Relaxed structures from a DFT study of the reaction N2H4* → NH2NH* + H* on Rh(111) precovered with 2.0 CH2CHCH2 per nm²

They can include metastable forms and reference structures, such as a clean host or a free molecule. Learned potentials proposed many of the starting structures, and made any amorphous part.

A slab (C6H10Rh64), relaxed in rev-vdW-DF2 with the first 32 atoms held:
80
Lattice="10.7803 0 0 -5.3901 9.336 0 0 0 22.5" pbc="T T F"
Rh 0 1.556 6
Rh 2.695 1.556 6
Rh 5.39 1.556 6
Rh 8.085 1.556 6
Rh -1.347 3.89 6
Rh 1.347 3.89 6
Rh 4.043 3.89 6
Rh 6.738 3.89 6
Rh -2.695 6.224 6
Rh 0 6.224 6
Rh 2.695 6.224 6
Rh 5.39 6.224 6
Rh -4.043 8.558 6
Rh -1.348 8.558 6
Rh 1.348 8.558 6
Rh 4.043 8.558 6
Rh 1.347 0.778 8.2
Rh 4.043 0.778 8.2
Rh 6.738 0.778 8.2
Rh 9.433 0.778 8.2
Rh 0 3.112 8.2
Rh 2.695 3.112 8.2
Rh 5.39 3.112 8.2
Rh 8.085 3.112 8.2
Rh -1.347 5.446 8.2
Rh 1.347 5.446 8.2
Rh 4.043 5.446 8.2
Rh 6.738 5.446 8.2
Rh -2.695 7.78 8.2
Rh 0 7.78 8.2
Rh 2.695 7.78 8.2
Rh 5.39 7.78 8.2
Rh -0.005 0.026 10.394
Rh 8.072 0 10.376
Rh -1.343 2.337 10.387
Rh 1.335 2.326 10.373
Rh 4.035 2.329 10.355
Rh 6.74 2.33 10.352
Rh -2.684 4.664 10.376
Rh -0.014 4.676 10.378
Rh 2.673 4.67 10.368
Rh 5.389 4.671 10.358
Rh -4.045 7.009 10.362
Rh -1.35 7.01 10.371
Rh 1.335 7.011 10.369
Rh 4.035 7.013 10.36
Rh -2.684 9.329 10.388
Rh -0.006 9.326 10.386
Rh 2.699 1.571 12.516
Rh 5.373 1.595 12.509
Rh 8.043 1.558 12.508
Rh 1.369 3.904 12.517
Rh 4.035 3.902 12.522
Rh 6.71 3.9 12.522
Rh -2.724 6.223 12.514
Rh -0.016 6.205 12.517
Rh 2.699 6.222 12.526
Rh 5.378 6.224 12.526
Rh -4.059 8.546 12.521
Rh 4.03 8.544 12.52
Rh -1.381 3.889 12.639
Rh 1.351 8.571 12.632
Rh -0.008 1.546 12.704
Rh -1.37 8.563 12.708
C -0.073 2.68 14.714
C -1.238 3.55 14.714
C -0.343 8.015 14.704
C 0.995 8.582 14.71
C -0.116 1.262 14.821
H -0.412 6.924 14.842
C -1.549 8.762 14.825
H 0.903 3.166 14.864
H 6.448 0.284 15.065
H 3.914 0.48 15.118
H 9.716 0.789 15.097
H 8.609 3.082 15.056
H 1.772 7.933 15.133
H 0.776 0.736 15.171
H -1.076 4.54 15.158
H -2.447 8.246 15.174
